Relaxed surfaces of AlIn2P3 (Imm2)

Miller indices refer to the conventional cell with roughly a = 4.1 Å, b = 12.2 Å, c = 5.7 Å. A slab's termination, or an adsorbate's site, needn't be the most stable one. Unless it was free, the lattice is the bulk crystal's, which may come from another functional.

A (100) slab (6 Al, 12 In and 18 P atoms), relaxed in r2SCAN:
36
Lattice="5.7482 0 0 0 12.2067 0 0 0 24.5081" pbc="T T F"
P 1.433 1.89 6.912
P 1.433 10.317 6.912
P 1.659 6.103 7.057
In 0.325 4.044 7.573
In 0.325 8.162 7.573
Al 0.33 0 7.674
In 2.797 1.997 9.082
Al 2.788 6.103 9.135
In 2.797 10.21 9.082
P 4.149 4.159 9.195
P 4.149 8.047 9.195
P 4.387 0 9.297
P 1.307 1.932 11.195
P 1.525 6.103 11.193
P 1.307 10.275 11.195
Al 5.687 0 11.312
In 5.676 4.088 11.269
In 5.676 8.119 11.269
In 2.802 2.015 13.239
Al 2.813 6.103 13.196
In 2.802 10.191 13.239
P 4.399 0 13.315
P 4.181 4.172 13.313
P 4.181 8.035 13.313
P 1.513 6.103 15.211
P 1.275 1.944 15.313
P 1.275 10.263 15.313
Al 5.663 0 15.373
In 5.671 4.107 15.426
In 5.671 8.1 15.426
Al 3.204 6.103 16.834
In 3.199 2.059 16.935
In 3.199 10.148 16.935
P 4.533 0 17.452
P 4.307 4.214 17.596
P 4.307 7.993 17.596

A (132) slab (6 Al, 12 In and 18 P atoms), relaxed in r2SCAN with the first 12 atoms held:
36
Lattice="7.0461 0 0 -0.0031 9.9604 0 0 0 24.7186" pbc="T T F"
P 2.289 5.846 11.236
In 2.312 3.309 11.325
P 4.802 9.166 11.332
Al 7.034 9.948 11.343
P 6.975 2.391 11.449
In 4.715 6.629 11.357
P 1.115 9.167 13.269
P 3.632 2.527 13.365
Al 5.863 3.309 13.376
In 1.138 6.63 13.358
In 3.541 9.95 13.39
P 5.801 5.712 13.482
P 4.547 9.216 6.937
P 0.02 2.604 7.041
P 2.119 5.842 7.238
In 6.776 0.184 7.643
In 4.383 6.831 7.67
Al 1.99 3.581 7.761
P 3.486 2.513 9.183
In 5.929 3.282 9.241
In 3.521 9.92 9.195
P 6.004 5.82 9.313
Al 1.184 6.628 9.266
P 1.129 9.028 9.434
P 7.005 2.525 15.294
P 2.469 5.825 15.416
In 2.383 3.275 15.491
Al 4.716 6.586 15.484
P 4.662 8.987 15.495
In 0 9.952 15.464
Al 3.226 0.139 16.97
In 5.502 3.532 17.044
In 0.876 6.9 17.044
P 5.649 5.974 17.58
P 3.385 2.35 17.669
P 1.162 9.306 17.658

A (110) slab (8 Al, 16 In and 24 P atoms), relaxed in r2SCAN:
48
Lattice="5.7482 0 0 0 12.8665 0 0 0 29.7747" pbc="T T F"
In 2.558 3.714 7.009
P 0.866 6.359 7.642
P 1.457 11.042 8.201
In 0.33 8.776 8.327
P 4.814 5.147 8.351
Al 2.859 6.376 9.248
P 1.479 1.895 9.419
Al 0.393 12.689 9.467
P 4.067 8.337 9.769
In 0.056 3.848 10.345
In 2.826 10.459 10.315
P 4.456 12.284 11.056
P 1.636 5.715 11.17
In 2.834 1.375 11.539
In 5.738 7.646 11.667
P 4.264 3.327 12.32
P 1.338 9.759 12.292
Al 2.916 5.129 13.046
Al 5.747 11.59 12.965
P 1.398 0.555 13.516
P 4.263 6.981 13.616
In 0.006 2.562 14.25
In 2.89 9.052 14.192
P 1.583 4.474 14.916
P 4.457 10.968 14.858
In 2.88 0.014 15.525
In 0.016 6.39 15.583
P 1.389 8.462 16.158
P 4.272 2.021 16.259
Al 0.042 10.313 16.729
Al 2.873 3.852 16.809
P 4.212 5.683 17.483
P 1.39 12.115 17.454
In 2.864 7.797 18.108
In 5.708 1.201 18.235
P 4.51 9.727 18.604
P 1.582 3.158 18.719
In 2.93 11.594 19.43
In 5.7 4.983 19.459
P 1.193 7.106 20.006
Al 3.267 2.754 20.308
P 4.353 0.681 20.356
Al 5.733 9.067 20.527
In 3.204 6.666 21.447
P 1.94 10.296 21.424
P 4.331 4.4 21.574
P 3.74 9.084 22.133
In 5.433 11.729 22.766

A (010) slab (4 Al, 8 In and 12 P atoms), relaxed in r2SCAN with the first 8 atoms held:
24
Lattice="4.0672 0 0 0 5.7482 0 0 0 36.6551" pbc="T T F"
Al 0 0.022 15.276
P 2.034 4.483 15.276
P 0 1.375 17.215
In 2.034 2.893 17.278
In 0 0.019 19.377
P 2.034 4.25 19.44
P 0 1.609 21.379
Al 2.034 2.896 21.379
P 2.034 4.076 7.023
In 0 5.379 7.628
Al 2.034 2.908 9.075
P 0 1.619 9.181
P 2.034 4.231 11.072
In 0 0.019 11.208
P 0 1.384 13.349
In 2.034 2.908 13.254
P 2.034 4.258 23.306
In 0 0.034 23.401
In 2.034 2.893 25.447
P 0 1.357 25.583
P 2.034 4.494 27.475
Al 0 0.034 27.58
In 2.034 2.505 29.027
P 0 1.202 29.633
